Relaxed point defects in Hf5Al2C3 (R-3m)

Each is one defect in a periodic cell, named by the atoms that it adds and removes. Nearby atoms may have rearranged, and its site needn't be the most stable one. Unless it was free, the lattice is the bulk crystal's, which may come from another functional.

O in place of one C atom (Al18C26Hf45O), relaxed in r2SCAN:
90
Lattice="-3.2752 3.7819 16.9715 -8.1881 -4.7274 16.9715 -1.6376 -0.9455 33.943" pbc="T T T"
Hf -0.001 0 0.007
Hf -3.276 -1.892 7.23
Hf -1.637 0.948 7.23
C -1.637 -0.945 8.478
Al -3.27 -1.888 12.064
Al -1.639 0.94 12.066
Hf -4.912 -2.836 14.409
Hf -3.278 -0.005 14.412
C -6.552 -3.783 15.59
C -4.913 -0.945 15.591
C -1.629 -0.94 15.605
C -3.271 1.888 15.598
Hf -6.548 -1.893 16.975
Hf -3.279 -1.893 16.975
Hf -4.913 0.946 16.979
Hf -1.678 0.968 16.95
C -4.913 -2.836 18.359
C -3.258 0 18.357
Hf -6.553 -3.783 19.536
Hf -1.654 -0.955 19.546
Hf -4.914 -0.944 19.537
Hf -3.278 1.892 19.544
Al -8.184 -4.725 21.875
Al -6.569 -1.881 21.87
Al -3.257 -1.88 21.87
Al -4.912 0.946 21.875
Hf -6.55 -3.781 24.202
Hf -8.19 -0.945 24.207
Hf -4.913 -0.946 24.202
Hf -1.635 -0.944 24.207
Hf -3.273 1.89 24.201
C -4.912 -2.836 25.45
C -8.188 -2.836 25.453
C -6.55 0 25.453
C -3.275 0 25.452
Hf -8.188 -4.728 26.7
Hf -6.549 -1.891 26.702
Hf -3.275 -1.891 26.702
Hf -4.912 0.946 26.701
Al -6.553 -3.783 29.037
Al -8.187 -0.949 29.037
Al -4.913 -0.945 29.037
Al -1.641 -0.947 29.039
Al -3.28 1.893 29.038
Hf -8.188 -4.727 31.385
Hf -9.823 -1.886 31.383
Hf -6.552 -1.886 31.383
Hf -3.275 -1.891 31.392
Hf -4.918 0.945 31.384
C -8.189 -2.847 32.575
C -4.918 -2.839 32.57
C -6.551 -0.001 32.563
C -3.276 0.005 32.569
Hf -6.512 -3.76 33.922
Hf -8.188 -0.942 33.946
Hf -3.276 1.845 33.922
Hf -4.913 -0.946 33.951
O -8.188 -4.727 35.321
C -9.817 -1.907 35.328
C -6.559 -1.907 35.328
C -3.276 -1.891 35.333
C -4.904 0.96 35.328
Hf -8.189 -2.818 36.518
Hf -4.912 -2.836 36.516
Hf -6.55 -0.002 36.509
Hf -3.276 -0.003 36.515
Al -9.804 -3.791 38.838
Al -6.569 -3.792 38.839
Al -8.188 -0.967 38.842
Al -4.912 -0.945 38.846
Hf -8.188 -2.838 41.179
Hf -6.55 0 41.173
C -8.188 -4.727 42.432
C -9.825 -1.891 42.425
C -6.55 -1.891 42.424
C -4.913 0.946 42.424
Hf -9.827 -3.781 43.676
Hf -6.549 -3.781 43.677
Hf -8.188 -0.944 43.673
Hf -4.912 -0.945 43.672
Al -8.191 -2.834 46.008
Al -6.55 -0.001 46.009
Hf -9.82 -3.782 48.354
Hf -8.185 -0.949 48.355
C -9.835 -1.886 49.547
C -9.835 -3.767 52.3
C -8.206 -0.945 52.3
Hf -9.81 -1.901 53.49
Al -11.461 -2.813 55.81
Hf -11.463 -2.838 60.648

B in place of one C atom (Al18BC26Hf45), relaxed in r2SCAN:
90
Lattice="-3.2752 3.7819 16.9715 -8.1881 -4.7274 16.9715 -1.6376 -0.9455 33.943" pbc="T T T"
Hf 0.001 0 -0.002
Hf -3.275 -1.891 7.239
Hf -1.637 0.945 7.239
C -1.638 -0.946 8.483
Al -3.263 -1.884 12.07
Al -1.638 0.929 12.07
Hf -4.912 -2.836 14.406
Hf -3.275 0 14.411
C -6.55 -3.782 15.583
C -4.913 -0.946 15.587
C -1.637 -0.945 15.589
C -3.274 1.891 15.587
Hf -6.551 -1.891 16.971
Hf -3.275 -1.891 16.972
Hf -4.913 0.945 16.972
Hf -1.637 0.946 16.972
C -4.913 -2.837 18.354
C -3.275 0 18.356
Hf -6.551 -3.782 19.532
Hf -4.913 -0.946 19.532
Hf -1.639 -0.946 19.537
Hf -3.276 1.892 19.531
Al -8.187 -4.727 21.88
Al -6.536 -1.898 21.873
Al -3.287 -1.898 21.873
Al -4.913 0.946 21.88
Hf -6.55 -3.782 24.209
Hf -8.161 -0.961 24.19
Hf -1.664 -0.961 24.19
Hf -4.913 -0.946 24.208
Hf -3.275 1.891 24.21
C -8.183 -2.846 25.457
C -4.913 -2.836 25.46
C -6.539 0 25.458
C -3.286 0 25.457
Hf -8.188 -4.728 26.706
Hf -6.551 -1.891 26.705
Hf -3.275 -1.891 26.704
Hf -4.913 0.946 26.706
Al -6.552 -3.783 29.034
Al -8.177 -0.953 29.041
Al -1.652 -0.954 29.041
Al -4.913 -0.946 29.034
Al -3.289 1.898 29.041
Hf -8.188 -4.727 31.383
Hf -9.825 -1.892 31.377
Hf -6.55 -1.892 31.383
Hf -3.276 -1.891 31.384
Hf -4.913 0.946 31.382
C -8.188 -2.836 32.559
C -4.913 -2.836 32.56
C -6.551 0 32.558
C -3.274 0 32.559
Hf -6.551 -3.782 33.945
Hf -8.188 -0.946 33.942
Hf -4.913 -0.945 33.943
Hf -3.275 1.891 33.944
C -8.188 -4.728 35.332
C -9.826 -1.891 35.327
C -6.551 -1.891 35.328
C -3.275 -1.891 35.326
C -4.913 0.946 35.328
Hf -8.188 -2.836 36.509
Hf -4.912 -2.836 36.502
Hf -6.551 0 36.504
Hf -3.275 -0.001 36.503
Al -9.837 -3.775 38.845
Al -6.537 -3.774 38.845
Al -8.187 -0.929 38.845
Al -4.912 -0.946 38.852
Hf -8.188 -2.805 41.162
Hf -6.551 0 41.18
B -8.188 -4.727 42.429
C -9.831 -1.882 42.429
C -6.545 -1.881 42.429
C -4.918 0.936 42.428
Hf -9.853 -3.766 43.696
Hf -6.524 -3.767 43.696
Hf -8.188 -0.945 43.676
Hf -4.912 -0.946 43.678
Al -8.189 -2.823 46.012
Al -6.551 0.001 46.006
Hf -9.826 -3.781 48.349
Hf -8.188 -0.945 48.355
C -9.825 -1.891 49.53
C -9.826 -3.782 52.299
C -8.189 -0.946 52.299
Hf -9.825 -1.892 53.48
Al -11.462 -2.85 55.817
Hf -11.463 -2.868 60.667

Cl in place of one C atom (Al18C26ClHf45), relaxed in r2SCAN:
90
Lattice="-3.2752 3.7819 16.9715 -8.1881 -4.7274 16.9715 -1.6376 -0.9455 33.943" pbc="T T T"
Hf -3.273 -1.89 7.24
Hf -1.637 0.944 7.24
C -1.638 -0.946 8.488
Al -3.286 -1.897 12.057
Al -1.633 0.945 12.061
Hf -4.913 -2.836 14.399
Hf -3.284 -0.013 14.39
C -6.552 -3.783 15.582
C -4.913 -0.945 15.582
C -1.638 -0.946 15.583
C -3.283 1.895 15.569
Hf -1.744 1.006 16.906
Hf -8.186 -4.726 16.972
Hf -6.538 -1.898 16.966
Hf -3.288 -1.898 16.965
Hf -4.913 0.942 16.972
C -4.913 -2.836 18.341
C -3.27 0.003 18.354
Hf -6.55 -3.781 19.531
Hf -4.913 -0.947 19.533
Hf -3.287 1.897 19.541
Hf -1.787 -1.032 19.656
Al -8.181 -4.723 21.877
Al -6.492 -1.923 21.907
Al -3.334 -1.925 21.907
Al -4.913 0.939 21.876
Hf -6.549 -3.781 24.221
Hf -8.185 -0.947 24.195
Hf -4.913 -0.946 24.221
Hf -1.64 -0.947 24.196
Hf -3.277 1.892 24.212
C -8.189 -2.834 25.458
C -4.913 -2.836 25.468
C -6.552 0 25.458
C -3.273 0 25.458
Hf -8.188 -4.727 26.705
Hf -6.554 -1.889 26.709
Hf -3.272 -1.889 26.709
Hf -4.913 0.946 26.708
Al -6.558 -3.786 29.034
Al -8.193 -0.935 29.029
Al -4.916 -0.944 29.03
Al -1.632 -0.942 29.029
Al -3.273 1.896 29.032
Hf -8.189 -4.728 31.383
Hf -9.819 -1.877 31.363
Hf -6.557 -1.877 31.361
Hf -3.275 -1.891 31.364
Hf -4.928 0.944 31.361
C -4.907 -2.833 32.54
C -3.276 -0.009 32.54
C -8.189 -2.836 32.554
C -6.551 -0.001 32.553
Hf -6.445 -3.721 33.878
Hf -8.188 -0.932 33.937
Hf -4.916 -0.944 33.943
Hf -3.276 1.768 33.878
C -9.826 -1.896 35.325
C -6.549 -1.896 35.325
C -3.275 -1.891 35.322
C -4.908 0.948 35.325
Cl -8.188 -4.727 35.354
Hf -4.902 -2.83 36.513
Hf -6.552 0 36.504
Hf -3.275 -0.013 36.512
Hf -8.188 -2.665 36.628
Al -4.918 -0.942 38.848
Al -9.844 -3.768 38.858
Al -6.528 -3.769 38.858
Al -8.187 -0.878 38.878
Hf -8.188 -2.833 41.167
Hf -6.551 0 41.193
C -8.188 -4.728 42.417
C -9.824 -1.893 42.429
C -6.551 -1.893 42.429
C -4.911 0.947 42.43
Hf -9.823 -3.783 43.673
Hf -6.553 -3.783 43.67
Hf -8.189 -0.949 43.68
Hf -4.912 -0.946 43.679
Al -8.181 -2.846 46
Al -6.551 -0.003 46.001
Hf -9.811 -3.784 48.334
Hf -8.18 -0.958 48.333
C -9.826 -1.892 49.526
C -9.83 -3.779 52.297
C -8.192 -0.942 52.297
Hf -9.677 -1.976 53.599
Al -11.461 -2.859 55.829
Hf -11.463 -2.834 60.644

F in place of one C atom (Al18C26FHf45), relaxed in r2SCAN:
90
Lattice="-3.2752 3.7819 16.9715 -8.1881 -4.7274 16.9715 -1.6376 -0.9455 33.943" pbc="T T T"
Hf -0.001 0 0.005
Hf -3.275 -1.891 7.233
Hf -1.638 0.946 7.233
C -1.638 -0.946 8.482
Al -3.278 -1.892 12.062
Al -1.635 0.94 12.065
Hf -4.912 -2.836 14.408
Hf -3.285 -0.013 14.399
C -6.553 -3.783 15.591
C -4.914 -0.944 15.591
C -1.625 -0.938 15.607
C -3.274 1.89 15.589
Hf -1.731 0.998 16.913
Hf -6.549 -1.891 16.974
Hf -3.278 -1.892 16.974
Hf -4.913 0.945 16.976
C -4.913 -2.836 18.355
C -3.25 0.003 18.356
Hf -6.553 -3.783 19.534
Hf -4.913 -0.942 19.535
Hf -3.279 1.893 19.543
Hf -1.724 -0.995 19.615
Al -8.184 -4.725 21.873
Al -6.553 -1.889 21.888
Al -3.272 -1.889 21.887
Al -4.912 0.945 21.873
Hf -6.55 -3.781 24.207
Hf -8.189 -0.946 24.202
Hf -4.913 -0.946 24.207
Hf -1.637 -0.945 24.203
Hf -3.275 1.891 24.205
C -8.189 -2.835 25.455
C -4.913 -2.836 25.454
C -6.551 0 25.454
C -3.274 0 25.455
Hf -8.187 -4.727 26.7
Hf -6.551 -1.891 26.703
Hf -3.274 -1.89 26.703
Hf -4.913 0.946 26.703
Al -6.555 -3.784 29.036
Al -8.19 -0.939 29.034
Al -4.917 -0.945 29.035
Al -1.635 -0.944 29.036
Al -3.279 1.897 29.037
Hf -8.189 -4.728 31.388
Hf -9.82 -1.876 31.371
Hf -6.556 -1.876 31.371
Hf -3.275 -1.891 31.385
Hf -4.929 0.943 31.371
C -8.189 -2.851 32.578
C -4.916 -2.838 32.562
C -6.55 -0.001 32.562
C -3.276 0.002 32.56
Hf -6.459 -3.729 33.885
Hf -8.188 -0.944 33.946
Hf -4.913 -0.946 33.948
Hf -3.276 1.784 33.884
F -8.188 -4.727 35.263
C -9.815 -1.915 35.328
C -6.561 -1.914 35.327
C -3.275 -1.891 35.332
C -4.898 0.966 35.327
Hf -4.91 -2.835 36.515
Hf -6.548 -0.002 36.506
Hf -3.276 -0.004 36.514
Hf -8.188 -2.736 36.588
Al -9.812 -3.788 38.847
Al -6.561 -3.788 38.848
Al -4.913 -0.944 38.844
Al -8.188 -0.949 38.86
Hf -8.189 -2.837 41.173
Hf -6.551 0.001 41.179
C -8.188 -4.728 42.428
C -9.825 -1.892 42.427
C -6.551 -1.892 42.426
C -4.912 0.946 42.426
Hf -9.826 -3.782 43.676
Hf -6.55 -3.782 43.674
Hf -8.188 -0.947 43.675
Hf -4.912 -0.946 43.674
Al -8.184 -2.841 46.005
Al -6.552 -0.004 46.007
Hf -9.81 -3.785 48.342
Hf -8.178 -0.957 48.342
C -9.838 -1.884 49.55
C -9.841 -3.761 52.299
C -8.213 -0.943 52.299
Hf -9.738 -1.941 53.56
Al -11.462 -2.822 55.819
Hf -11.463 -2.837 60.647

Si in place of one C atom (Al18C26Hf45Si), relaxed in r2SCAN:
90
Lattice="-3.2752 3.7819 16.9715 -8.1881 -4.7274 16.9715 -1.6376 -0.9455 33.943" pbc="T T T"
Hf -3.269 -1.888 7.237
Hf -1.635 0.942 7.235
C -1.635 -0.944 8.468
Al -3.199 -1.847 12.097
Al -1.635 0.86 12.097
Hf -4.906 -2.833 14.396
Hf -3.271 0.002 14.423
C -6.547 -3.78 15.572
C -4.911 -0.946 15.587
C -1.634 -0.943 15.601
C -3.27 1.895 15.59
Hf -8.182 -4.724 16.966
Hf -6.549 -1.891 16.967
Hf -3.272 -1.889 16.972
Hf -4.909 0.947 16.973
C -4.91 -2.835 18.344
C -3.27 0.002 18.358
Hf -6.547 -3.78 19.521
Hf -4.911 -0.945 19.522
Hf -1.638 -0.946 19.549
Hf -3.274 1.895 19.528
Al -6.474 -1.933 21.848
Al -3.348 -1.933 21.848
Al -8.175 -4.72 21.88
Al -4.913 0.939 21.881
Hf -8.047 -1.024 24.115
Hf -1.773 -1.024 24.114
Hf -6.544 -3.778 24.214
Hf -4.911 -0.95 24.214
Hf -3.277 1.895 24.207
C -8.176 -2.851 25.458
C -4.91 -2.835 25.477
C -6.529 0.001 25.46
C -3.292 0.002 25.457
Hf -8.191 -4.729 26.703
Hf -6.544 -1.892 26.71
Hf -3.276 -1.892 26.709
Hf -4.91 0.953 26.703
Al -6.556 -3.785 29.036
Al -1.672 -0.965 29.05
Al -4.909 -0.936 29.036
Al -8.155 -0.967 29.051
Al -3.348 1.935 29.069
Hf -8.185 -4.726 31.396
Hf -9.822 -1.894 31.368
Hf -6.545 -1.892 31.389
Hf -3.274 -1.89 31.389
Hf -4.909 0.948 31.395
C -8.186 -2.833 32.562
C -4.91 -2.835 32.565
C -6.55 0.002 32.559
C -3.269 0.002 32.562
Hf -9.82 -3.779 33.95
Hf -8.187 -0.945 33.938
Hf -4.91 -0.943 33.944
Hf -6.55 -3.782 33.951
C -8.185 -4.726 35.344
C -9.821 -1.891 35.326
C -6.549 -1.891 35.326
C -3.272 -1.889 35.324
C -4.908 0.949 35.329
Hf -8.185 -2.83 36.52
Hf -4.908 -2.834 36.499
Hf -6.549 0.001 36.493
Hf -3.271 -0.001 36.499
Al -9.854 -3.757 38.837
Al -6.514 -3.761 38.839
Al -8.186 -0.858 38.82
Al -4.919 -0.943 38.852
Hf -8.186 -2.675 41.087
Hf -6.554 0.004 41.185
Si -8.186 -4.726 42.43
C -9.833 -1.873 42.43
C -6.539 -1.873 42.431
C -4.919 0.93 42.428
Hf -8.186 -0.939 43.681
Hf -4.904 -0.947 43.675
Hf -9.962 -3.7 43.773
Hf -6.41 -3.701 43.774
Al -8.19 -2.797 46.022
Al -6.54 -0.001 46.007
Hf -9.826 -3.778 48.34
Hf -8.186 -0.941 48.36
C -9.821 -1.891 49.534
Hf -11.458 -2.833 50.921
C -9.824 -3.778 52.297
C -8.188 -0.944 52.298
Hf -9.819 -1.892 53.491
Al -11.456 -2.873 55.809
Hf -11.461 -2.995 60.745

P in place of one C atom (Al18C26Hf45P), relaxed in r2SCAN:
90
Lattice="-3.2752 3.7819 16.9715 -8.1881 -4.7274 16.9715 -1.6376 -0.9455 33.943" pbc="T T T"
Hf -3.262 -1.883 7.234
Hf -1.635 0.933 7.233
C -1.635 -0.944 8.475
Al -3.211 -1.854 12.091
Al -1.636 0.874 12.092
Hf -4.907 -2.833 14.398
Hf -3.271 0.002 14.421
C -6.547 -3.78 15.574
C -4.911 -0.945 15.587
C -1.634 -0.943 15.598
C -3.27 1.895 15.589
Hf -8.183 -4.724 16.967
Hf -6.549 -1.89 16.968
Hf -3.272 -1.889 16.972
Hf -4.909 0.947 16.973
C -4.91 -2.835 18.346
C -3.27 0.002 18.358
Hf -6.548 -3.78 19.524
Hf -4.911 -0.945 19.524
Hf -1.638 -0.946 19.547
Hf -3.274 1.894 19.529
Al -8.18 -4.723 21.878
Al -6.484 -1.925 21.854
Al -3.336 -1.926 21.853
Al -4.912 0.942 21.879
Hf -8.065 -1.013 24.129
Hf -1.755 -1.013 24.128
Hf -6.545 -3.779 24.212
Hf -4.911 -0.948 24.212
Hf -3.284 1.899 24.205
C -8.181 -2.843 25.458
C -4.91 -2.835 25.47
C -6.538 0.001 25.459
C -3.282 0.002 25.458
Hf -8.189 -4.728 26.705
Hf -6.537 -1.896 26.712
Hf -3.284 -1.896 26.711
Hf -4.91 0.951 26.705
Al -6.553 -3.783 29.038
Al -8.155 -0.965 29.047
Al -1.67 -0.964 29.046
Al -4.91 -0.94 29.038
Al -3.337 1.928 29.063
Hf -8.185 -4.725 31.393
Hf -9.822 -1.893 31.37
Hf -6.545 -1.891 31.387
Hf -3.273 -1.89 31.387
Hf -4.908 0.948 31.392
C -8.186 -2.833 32.561
C -4.91 -2.835 32.564
C -6.549 0.002 32.558
C -3.27 0.002 32.561
Hf -9.821 -3.779 33.949
Hf -6.549 -3.781 33.95
Hf -8.187 -0.944 33.939
Hf -4.91 -0.943 33.944
C -8.185 -4.726 35.342
C -9.821 -1.891 35.327
C -6.549 -1.891 35.327
C -3.272 -1.889 35.325
C -4.909 0.949 35.33
Hf -8.186 -2.831 36.518
Hf -4.909 -2.834 36.501
Hf -6.549 0.001 36.495
Hf -3.272 -0.001 36.501
Al -9.853 -3.758 38.841
Al -6.516 -3.762 38.842
Al -8.185 -0.871 38.825
Al -4.915 -0.943 38.85
Hf -8.185 -2.696 41.101
Hf -6.552 0.003 41.184
P -8.186 -4.726 42.43
C -9.828 -1.881 42.43
C -6.543 -1.881 42.431
C -4.915 0.939 42.429
Hf -8.186 -0.931 43.683
Hf -4.907 -0.946 43.677
Hf -9.944 -3.711 43.759
Hf -6.428 -3.711 43.76
Al -8.189 -2.798 46.018
Al -6.544 0 46.009
Hf -9.825 -3.778 48.342
Hf -8.185 -0.941 48.359
C -9.822 -1.891 49.533
Hf -11.458 -2.833 50.92
C -9.823 -3.778 52.298
C -8.187 -0.944 52.299
Hf -9.82 -1.892 53.49
Al -11.456 -2.871 55.813
Hf -11.461 -2.974 60.731

As in place of one C atom (Al18AsC26Hf45), relaxed in r2SCAN:
90
Lattice="-3.2752 3.7819 16.9715 -8.1881 -4.7274 16.9715 -1.6376 -0.9455 33.943" pbc="T T T"
Hf -3.262 -1.883 7.233
Hf -1.635 0.933 7.232
C -1.635 -0.944 8.469
Al -3.184 -1.838 12.103
Al -1.636 0.845 12.103
Hf -4.906 -2.832 14.394
Hf -3.27 0.002 14.425
C -6.547 -3.78 15.571
C -4.912 -0.946 15.587
C -1.634 -0.943 15.603
C -3.27 1.895 15.59
Hf -8.182 -4.724 16.966
Hf -3.272 -1.889 16.972
Hf -4.909 0.947 16.972
C -4.911 -2.835 18.341
C -3.269 0.002 18.358
Hf -6.547 -3.78 19.519
Hf -4.912 -0.945 19.519
Hf -3.274 1.895 19.529
Hf -1.638 -0.946 19.551
Al -6.459 -1.94 21.843
Al -3.361 -1.941 21.842
Al -8.176 -4.72 21.879
Al -4.913 0.937 21.88
Hf -8.028 -1.035 24.101
Hf -1.792 -1.035 24.099
Hf -6.543 -3.778 24.213
Hf -4.911 -0.951 24.214
Hf -3.284 1.899 24.204
C -8.181 -2.844 25.459
C -4.91 -2.835 25.476
C -6.538 0.001 25.459
C -3.283 0.002 25.457
Hf -8.191 -4.729 26.704
Hf -6.536 -1.896 26.713
Hf -3.283 -1.896 26.713
Hf -4.91 0.954 26.704
Al -6.557 -3.786 29.037
Al -8.154 -0.967 29.05
Al -1.673 -0.966 29.049
Al -4.908 -0.935 29.037
Al -3.362 1.942 29.074
Hf -8.185 -4.726 31.398
Hf -9.823 -1.894 31.367
Hf -6.546 -1.891 31.387
Hf -3.273 -1.89 31.388
Hf -4.908 0.948 31.397
C -8.186 -2.832 32.562
C -4.91 -2.835 32.564
C -6.55 0.001 32.558
C -3.269 0.002 32.562
Hf -8.187 -0.945 33.937
Hf -4.91 -0.943 33.944
Hf -9.82 -3.779 33.95
Hf -6.55 -3.782 33.951
C -8.185 -4.726 35.345
C -9.821 -1.892 35.326
C -6.549 -1.892 35.326
C -3.272 -1.889 35.324
C -4.908 0.95 35.33
Hf -8.185 -2.83 36.521
Hf -4.909 -2.834 36.5
Hf -6.55 0.001 36.491
Hf -3.271 -0.001 36.5
Al -9.855 -3.755 38.838
Al -6.513 -3.76 38.839
Al -8.185 -0.842 38.814
Al -4.92 -0.942 38.851
Hf -8.185 -2.653 41.073
Hf -6.554 0.005 41.185
As -8.186 -4.726 42.43
C -9.828 -1.881 42.43
C -6.543 -1.88 42.431
C -4.915 0.938 42.429
Hf -8.186 -0.931 43.685
Hf -4.904 -0.947 43.675
Hf -9.981 -3.69 43.787
Hf -6.391 -3.69 43.789
Al -8.19 -2.796 46.021
Al -6.539 -0.001 46.009
Hf -9.827 -3.778 48.339
Hf -8.186 -0.941 48.359
C -9.821 -1.892 49.533
Hf -11.458 -2.833 50.922
Hf -8.187 -2.836 50.909
C -9.824 -3.778 52.297
C -8.188 -0.944 52.298
Hf -9.818 -1.892 53.492
Al -11.455 -2.875 55.81
Hf -11.461 -3.017 60.759

N in place of one C atom (Al18C26Hf45N), relaxed in r2SCAN:
90
Lattice="-3.2752 3.7819 16.9715 -8.1881 -4.7274 16.9715 -1.6376 -0.9455 33.943" pbc="T T T"
Hf 0 0 0.005
Hf -3.277 -1.892 7.231
Hf -1.638 0.947 7.231
C -1.638 -0.946 8.48
Al -3.27 -1.888 12.065
Al -1.639 0.942 12.065
Hf -4.912 -2.836 14.409
Hf -3.274 0 14.414
C -6.551 -3.782 15.588
C -4.913 -0.945 15.589
C -1.633 -0.943 15.596
C -3.273 1.889 15.594
Hf -6.549 -1.892 16.974
Hf -3.276 -1.892 16.974
Hf -4.913 0.946 16.976
Hf -1.644 0.949 16.969
C -4.913 -2.836 18.359
C -3.265 0 18.357
Hf -6.551 -3.783 19.536
Hf -4.914 -0.945 19.536
Hf -1.631 -0.941 19.527
Hf -3.276 1.891 19.539
Al -8.185 -4.725 21.877
Al -6.564 -1.883 21.872
Al -3.261 -1.883 21.872
Al -4.912 0.945 21.877
Hf -6.55 -3.782 24.204
Hf -8.189 -0.945 24.209
Hf -4.913 -0.946 24.204
Hf -1.637 -0.945 24.208
Hf -3.274 1.89 24.203
C -8.188 -2.837 25.455
C -4.913 -2.836 25.453
C -6.55 0 25.455
C -3.276 0 25.454
Hf -8.189 -4.728 26.703
Hf -6.55 -1.891 26.704
Hf -3.276 -1.891 26.704
Hf -4.913 0.946 26.702
Al -6.552 -3.783 29.036
Al -8.188 -0.95 29.037
Al -4.914 -0.945 29.037
Al -1.64 -0.947 29.038
Al -3.279 1.891 29.037
Hf -8.188 -4.727 31.381
Hf -9.825 -1.891 31.385
Hf -6.55 -1.891 31.385
Hf -3.275 -1.891 31.389
Hf -4.912 0.946 31.385
C -8.188 -2.842 32.567
C -4.916 -2.838 32.566
C -6.55 0 32.56
C -3.275 0.003 32.566
Hf -6.544 -3.778 33.94
Hf -8.188 -0.944 33.946
Hf -4.912 -0.946 33.948
Hf -3.275 1.883 33.94
N -8.188 -4.727 35.322
C -9.82 -1.9 35.328
C -6.556 -1.899 35.329
C -3.275 -1.891 35.332
C -4.908 0.955 35.328
Hf -8.189 -2.846 36.498
Hf -4.914 -2.837 36.511
Hf -6.551 -0.001 36.508
Hf -3.276 0 36.511
Al -9.809 -3.789 38.841
Al -6.565 -3.79 38.841
Al -8.188 -0.961 38.843
Al -4.913 -0.944 38.848
Hf -8.188 -2.838 41.18
Hf -6.551 0 41.175
C -8.188 -4.727 42.431
C -9.826 -1.891 42.426
C -6.55 -1.891 42.426
C -4.913 0.945 42.425
Hf -9.827 -3.782 43.677
Hf -6.549 -3.781 43.678
Hf -8.188 -0.945 43.675
Hf -4.912 -0.946 43.674
Al -8.192 -2.834 46.008
Al -6.551 -0.001 46.009
Hf -9.825 -3.781 48.356
Hf -8.188 -0.945 48.357
C -9.831 -1.888 49.539
C -9.83 -3.773 52.3
C -8.198 -0.946 52.3
Hf -9.834 -1.887 53.47
Al -11.461 -2.818 55.813
Hf -11.464 -2.838 60.649
